Relaxed point defects in MnHf3Ru4 (P4/mmm)

Each is one defect in a periodic cell, named by the atoms that it adds and removes. Nearby atoms may have rearranged, and its site needn't be the most stable one. Unless it was free, the lattice is the bulk crystal's, which may come from another functional.

One Hf vacancy (Hf29Mn10Ru40, net moment 1.7 μB), relaxed in r2SCAN:
79
Lattice="9.0284 -4.4941 -6.3624 -18.0567 8.9881 0 -13.5425 17.9763 0" pbc="T T T"
Hf 6.771 -2.24 -6.351
Mn 4.522 -0.006 -6.351
Hf 2.268 2.254 -6.353
Mn -4.529 4.492 -6.353
Mn 0.001 4.497 -6.357
Hf -2.272 6.736 -6.355
Mn -9.025 8.992 -6.356
Mn -4.523 8.989 -6.361
Hf -11.28 11.229 -6.351
Hf -6.772 11.232 -6.351
Mn -13.542 13.482 -6.352
Mn -9.025 13.483 -6.359
Hf -6.781 6.744 -6.349
Hf -11.272 15.728 -6.348
Hf -20.335 20.227 -6.349
Ru 2.257 -0.001 -4.774
Ru -0.008 2.237 -4.803
Ru -2.27 4.472 -4.787
Ru -9.034 6.7 -4.77
Ru -4.537 6.732 -4.768
Ru -6.773 9.007 -4.75
Ru -13.534 11.231 -4.769
Ru -9.007 11.257 -4.762
Ru -4.527 11.284 -4.768
Ru -15.801 13.507 -4.784
Ru -11.263 13.479 -4.753
Ru -6.719 13.484 -4.775
Ru -18.058 15.744 -4.793
Ru -13.55 15.743 -4.8
Ru -9.003 15.702 -4.762
Ru -20.331 17.984 -4.768
Ru -18.074 20.223 -4.789
Ru -6.881 4.496 -4.732
Ru -11.264 8.961 -4.748
Ru -15.81 17.981 -4.749
Hf 0.005 0.002 -3.189
Hf -2.267 2.251 -3.183
Hf -4.534 4.493 -3.182
Hf -11.214 6.645 -3.153
Hf -6.813 6.718 -3.168
Hf -2.268 6.739 -3.178
Hf -13.514 8.965 -3.182
Hf -9.008 9.003 -3.181
Hf -4.538 8.985 -3.178
Hf -15.795 11.233 -3.179
Hf -11.276 11.228 -3.169
Hf -6.71 11.336 -3.153
Hf -18.061 13.482 -3.189
Hf -13.54 13.482 -3.179
Hf -15.806 15.733 -3.182
Hf -11.281 15.727 -3.176
Hf -18.087 17.99 -3.176
Hf -20.365 20.254 -3.171
Hf -9.005 13.483 -3.146
Ru -22.618 22.474 -3.088
Ru -4.526 2.254 -1.583
Ru -6.805 4.496 -1.577
Ru -2.26 4.495 -1.59
Ru -9.013 6.719 -1.575
Ru -4.523 6.734 -1.577
Ru -11.268 8.949 -1.578
Ru -15.797 8.993 -1.584
Ru -6.772 9.021 -1.577
Ru -18.063 11.239 -1.582
Ru -13.545 11.224 -1.579
Ru -9.02 11.238 -1.572
Ru -15.805 13.484 -1.59
Ru -11.272 13.48 -1.578
Ru -18.059 15.737 -1.582
Ru -13.548 15.732 -1.583
Ru -20.333 17.977 -1.58
Ru -15.812 17.98 -1.585
Ru -22.56 20.253 -1.574
Ru -27.084 24.713 -1.572
Mn -22.612 22.474 -0.085
Mn -0.001 0.004 -0.017
Hf -11.291 6.694 -0.013
Hf -24.83 20.275 -0.011
Mn -27.065 22.474 -0.018

One Mn vacancy (Hf30Mn9Ru40, net moment 2.6 μB), relaxed in r2SCAN:
79
Lattice="9.0284 -4.4941 -6.3624 -18.0567 8.9881 0 -13.5425 17.9763 0" pbc="T T T"
Mn -0.004 0.002 -6.355
Mn 4.515 -0.004 -6.36
Hf 2.251 2.248 -6.359
Mn -4.52 4.491 -6.36
Mn -0.005 4.499 -6.358
Hf -2.263 6.741 -6.358
Hf -6.741 6.779 -6.361
Mn -4.514 8.99 -6.357
Hf -11.296 11.229 -6.357
Hf -11.304 15.727 -6.353
Mn -18.065 17.974 -6.359
Hf -20.285 20.191 -6.355
Ru 2.238 -0.001 -4.757
Ru -0.009 2.244 -4.762
Ru -6.853 4.495 -4.815
Ru -2.263 4.479 -4.76
Ru -9.03 6.713 -4.797
Ru -4.523 6.732 -4.771
Ru -11.282 8.962 -4.793
Ru -6.774 9.015 -4.787
Ru -13.547 11.234 -4.777
Ru -9.015 11.256 -4.796
Ru -4.517 11.265 -4.792
Ru -15.802 13.496 -4.763
Ru -11.283 13.48 -4.775
Ru -6.722 13.483 -4.775
Ru -18.057 15.736 -4.768
Ru -13.552 15.735 -4.758
Ru -9.018 15.708 -4.797
Ru -20.303 17.973 -4.751
Ru -15.809 17.979 -4.766
Ru -18.064 20.221 -4.764
Hf -2.265 2.235 -3.176
Hf -4.512 4.497 -3.182
Hf -11.287 6.747 -3.191
Hf -6.777 6.746 -3.183
Hf -13.54 8.986 -3.194
Hf -9.031 8.996 -3.19
Hf -4.516 8.982 -3.178
Hf -15.804 11.232 -3.181
Hf -11.287 11.229 -3.184
Hf -6.774 11.231 -3.187
Hf -18.058 13.482 -3.188
Hf -13.547 13.477 -3.186
Hf -9.045 13.483 -3.175
Hf -20.309 15.729 -3.173
Hf -15.807 15.741 -3.177
Hf -11.291 15.736 -3.182
Hf -13.583 17.978 -3.163
Hf -20.314 20.217 -3.178
Hf -9.029 4.494 -3.13
Hf -18.024 17.975 -3.134
Ru -4.523 2.252 -1.573
Ru -6.771 4.5 -1.595
Ru -2.253 4.463 -1.583
Ru -13.552 6.746 -1.59
Ru -4.518 6.737 -1.583
Ru -9.038 6.75 -1.583
Ru -15.832 8.989 -1.566
Ru -11.288 8.987 -1.594
Ru -6.778 8.991 -1.591
Ru -13.549 11.229 -1.59
Ru -9.033 11.236 -1.583
Ru -15.802 13.508 -1.589
Ru -11.297 13.479 -1.597
Ru -18.058 15.722 -1.574
Ru -20.297 17.973 -1.58
Ru -22.577 20.218 -1.584
Ru -24.839 22.474 -1.599
Ru -18.049 11.195 -1.547
Ru -13.535 15.773 -1.547
Hf -2.264 2.185 -0.032
Hf -11.296 6.748 -0.001
Mn -18.055 13.484 0
Hf -15.806 15.788 -0.029
Mn -22.575 17.974 0
Mn -18.043 17.976 -0.018
Ru -13.584 17.976 -0.041
Hf -24.832 20.221 0

One Ru vacancy (Hf30Mn10Ru39, net moment 0.4 μB), relaxed in r2SCAN:
79
Lattice="9.0284 -4.4941 -6.3624 -18.0567 8.9881 0 -13.5425 17.9763 0" pbc="T T T"
Mn -9.011 4.494 -6.347
Mn -4.532 4.494 -6.347
Hf -6.774 6.668 -6.333
Hf -20.311 20.297 -6.333
Ru 4.512 -2.242 -4.779
Ru 2.257 0 -4.775
Ru 0.002 2.242 -4.779
Ru -2.274 4.495 -4.782
Ru -9.037 6.75 -4.793
Ru -4.511 6.752 -4.791
Ru -11.287 8.996 -4.778
Ru -6.772 8.962 -4.786
Ru -13.548 11.234 -4.781
Ru -9.032 11.232 -4.782
Ru -4.517 11.225 -4.791
Ru -15.796 13.48 -4.77
Ru -11.289 13.485 -4.77
Ru -6.754 13.481 -4.782
Ru -18.053 15.732 -4.782
Ru -13.538 15.73 -4.781
Ru -20.313 18.003 -4.786
Ru -15.798 17.969 -4.778
Ru -18.048 20.215 -4.793
Hf -2.263 2.253 -3.186
Hf -8.988 4.492 -3.233
Hf -4.555 4.496 -3.233
Hf -11.279 6.735 -3.186
Hf -6.773 6.73 -3.19
Hf -2.264 6.74 -3.189
Hf -13.533 8.988 -3.184
Hf -9.028 8.992 -3.178
Hf -4.514 8.988 -3.175
Hf -15.801 11.238 -3.171
Hf -11.286 11.243 -3.18
Hf -6.764 11.237 -3.189
Hf -18.061 13.48 -3.181
Hf -13.543 13.482 -3.169
Hf -9.024 13.484 -3.181
Hf -15.799 15.722 -3.18
Hf -11.284 15.727 -3.171
Hf -18.057 17.972 -3.178
Hf -13.552 17.976 -3.184
Hf -20.312 20.234 -3.19
Ru -4.522 2.262 -1.597
Ru -6.771 4.494 -1.595
Ru -2.283 4.495 -1.604
Ru -9.021 6.727 -1.597
Ru -4.521 6.729 -1.594
Ru -13.545 6.751 -1.565
Ru -15.8 8.988 -1.612
Ru -11.289 8.99 -1.589
Ru -6.771 8.976 -1.601
Ru -18.054 11.225 -1.565
Ru -13.548 11.227 -1.561
Ru -9.023 11.24 -1.588
Ru -15.802 13.455 -1.565
Ru -11.284 13.509 -1.565
Ru -18.062 15.725 -1.588
Ru -13.537 15.738 -1.561
Ru -20.314 17.989 -1.601
Ru -15.796 17.975 -1.589
Ru -22.564 20.235 -1.594
Ru -24.802 22.469 -1.604
Hf -2.276 2.246 -0.012
Mn -9.026 4.493 -0.003
Mn -4.516 4.495 -0.003
Hf -11.267 6.743 -0.012
Hf -6.773 6.748 -0.001
Mn -9.025 8.986 -0.001
Hf -11.271 11.238 -0.007
Mn -18.062 13.481 -0.006
Mn -13.543 13.482 -0.001
Hf -20.319 15.732 -0.006
Hf -15.814 15.727 -0.007
Mn -22.571 17.976 -0.003
Mn -18.06 17.978 -0.001
Hf -24.823 20.221 -0.006
Hf -20.312 20.217 -0.001
Mn -27.08 22.472 -0.006
